Relaxed point defects in YPdGa (Pnma)

Each is one defect in a periodic cell, named by the atoms that it adds and removes. Nearby atoms may have rearranged, and its site needn't be the most stable one. Unless it was free, the lattice is the bulk crystal's, which may come from another functional.

One interstitial H atom (Ga8HPd8Y8), relaxed in r2SCAN with the lattice free:
25
Lattice="7.0186 4.4391 -0.0434 -14.0372 -0.0001 0.0868 -7.0672 -8.8782 7.6289" pbc="T T T"
H -7.36 3.285 0.633
Ga -4.84 3.285 0.574
Ga 2.264 3.285 0.558
Pd 4.927 3.285 0.626
Pd -2.059 3.285 0.669
Y 0.034 1.011 1.46
Y -6.985 1.121 1.503
Y -3.484 1.08 2.242
Y 3.535 1.051 2.199
Pd -5.629 -1.154 3.074
Pd -12.595 -1.154 3.167
Ga -8.362 -1.154 3.185
Ga -1.392 -1.154 3.231
Ga -12.846 -3.37 4.413
Ga -5.827 -3.376 4.37
Pd -8.581 -3.366 4.508
Pd -1.562 -3.38 4.465
Y -10.743 -5.593 5.341
Y -17.719 -5.593 5.394
Y -14.211 -5.593 6.051
Y -7.176 -5.593 6.087
Pd -19.124 -7.811 6.944
Pd -12.106 -7.814 6.901
Ga -16.385 -7.836 7.034
Ga -9.367 -7.789 6.991
